Relaxed structures: C2/m Sr2Ru3O10(100) on Im-3m W(110)

2 cells of Sr2Ru3O10(100) on 10 of W(110), with [010] along [1-1-1]; the film is strained by +2.3% and −4.7% in the plane and +1.2% along its normal. The learned potential PET-MAD placed the film on the substrate, for up to three pairs of terminations. DFT then relaxed up to 6 Å on each side of the interface, with the rest of the substrate held and the rest of the film rigid, and the same atoms of each slab alone.

The interface (O60Ru18Sr12W60), relaxed in r2SCAN+rVV10:
150
Lattice="5.4713 0 0 0.9119 12.8959 0 0 0 40.96" pbc="T T F"
W 0.913 1.292 6.708
W 3.648 1.292 6.708
W 2.737 3.871 6.708
W 5.472 3.871 6.708
W 1.825 6.451 6.708
W 4.56 6.451 6.708
W 0.913 9.03 6.708
W 3.648 9.03 6.708
W 2.737 11.609 6.708
W 5.472 11.609 6.708
W 0.001 0.001 8.859
W 2.737 0.001 8.859
W 1.825 2.58 8.859
W 4.561 2.58 8.859
W 0.913 5.16 8.859
W 3.649 5.16 8.859
W 2.737 7.739 8.859
W 5.472 7.739 8.859
W 1.825 10.318 8.859
W 4.561 10.318 8.859
W 0.912 1.29 11.086
W 3.647 1.29 11.086
W 2.736 3.869 11.086
W 5.471 3.869 11.086
W 1.824 6.448 11.086
W 4.559 6.448 11.086
W 0.912 9.027 11.086
W 3.647 9.027 11.086
W 2.736 11.606 11.086
W 5.471 11.606 11.086
W 2.737 0.003 13.327
W 1.822 2.578 13.315
W 4.559 2.579 13.304
W 0.908 5.155 13.329
W 3.642 5.159 13.329
W 2.733 7.748 13.326
W 5.471 7.742 13.322
W 1.826 10.306 13.326
W 4.558 10.311 13.325
W 0.915 12.894 13.331
W 1.808 6.458 15.54
W 4.548 6.452 15.545
W 2.749 11.595 15.543
W 5.48 11.605 15.545
W 0.877 1.318 15.552
W 3.623 1.315 15.561
W 2.766 3.836 15.553
W 5.491 3.84 15.561
W 0.888 9.027 15.607
W 3.671 9.019 15.616
W 2.677 0.023 17.593
W 0.969 5.144 17.592
W 3.668 5.224 17.649
W 2.652 7.756 17.741
W 1.88 10.298 17.712
W 6.361 12.841 17.669
W 4.661 10.303 17.936
W 5.386 7.73 17.952
W 1.817 2.576 18.074
W 4.549 2.581 18.08
O 5.152 5.903 19.012
O 4.87 12.128 19.014
O 2.309 9.04 19.329
O 5.019 9.001 19.569
O 4.542 2.611 19.934
O 1.83 2.617 19.956
Sr 2.618 12.236 20.335
Sr 2.084 5.467 20.36
O 0.917 10.871 21.17
O 3.597 7.053 21.332
Ru 0.849 8.928 21.374
Ru 3.757 9.036 21.453
Ru 0.381 2.509 21.648
O 0.459 4.443 21.636
O 0.793 6.99 21.586
O 0.351 0.571 21.714
O 3.161 0.626 21.657
Ru 3.262 2.61 21.733
O 3.824 10.96 21.819
Ru 5.333 12.166 22.042
O 3.31 4.567 22.075
Ru 4.807 5.829 22.131
O 2.266 8.93 22.701
O 5.079 8.975 22.85
O 1.785 2.465 22.992
O 4.592 2.515 23.097
Sr 2.119 6.456 23.788
O 5.543 12.207 23.801
Sr 2.647 12.863 23.821
O 4.929 5.987 23.892
Sr 5.035 3.888 25.302
O 2.319 4.342 25.347
Sr 5.491 10.336 25.302
O 2.775 10.79 25.347
O 2.082 1.291 25.72
O 2.538 7.739 25.72
O 4.836 1.351 25.988
O 5.292 7.799 25.988
O 3.781 5.692 27.074
O 1.064 5.805 27.095
O 4.237 12.14 27.074
O 1.52 12.253 27.095
Ru 3.337 1.182 27.195
Ru 0.848 1.256 27.211
Ru 2.319 4.44 27.204
Ru 3.793 7.63 27.195
Ru 1.304 7.704 27.211
Ru 2.775 10.888 27.204
O 3.591 3.086 27.308
O 0.852 3.193 27.333
O 4.047 9.534 27.308
O 1.308 9.641 27.333
O 4.82 1.085 28.418
O 5.275 7.532 28.418
O 2.106 1.151 28.686
O 2.562 7.599 28.686
O 2.319 4.537 29.061
Sr 5.074 4.994 29.098
O 2.775 10.985 29.061
Sr 5.53 11.442 29.098
Sr 2.421 2.606 30.663
O 5.221 2.942 30.726
Sr 2.877 9.054 30.663
O 5.677 9.389 30.726
O 4.971 0.132 31.097
O 5.427 6.58 31.097
O 2.23 0.158 31.41
O 2.686 6.606 31.41
O 3.906 4.534 32.197
O 4.362 10.982 32.197
O 1.216 4.421 32.256
O 1.672 10.869 32.256
Ru 5.192 3.157 32.535
Ru 5.648 9.604 32.535
Ru 1.176 6.347 32.58
Ru 4.19 6.4 32.586
Ru 1.632 12.795 32.58
Ru 4.646 12.848 32.586
O 3.734 1.926 32.797
O 4.19 8.374 32.797
O 0.987 1.82 32.861
O 1.443 8.268 32.861
O 2.678 6.166 33.83
O 3.134 12.614 33.83
O 5.416 6.174 34.026
O 5.872 12.622 34.026
Sr 2.493 3.656 34.165
Sr 2.949 10.104 34.165
O 5.189 3.636 34.272
O 5.645 10.084 34.272
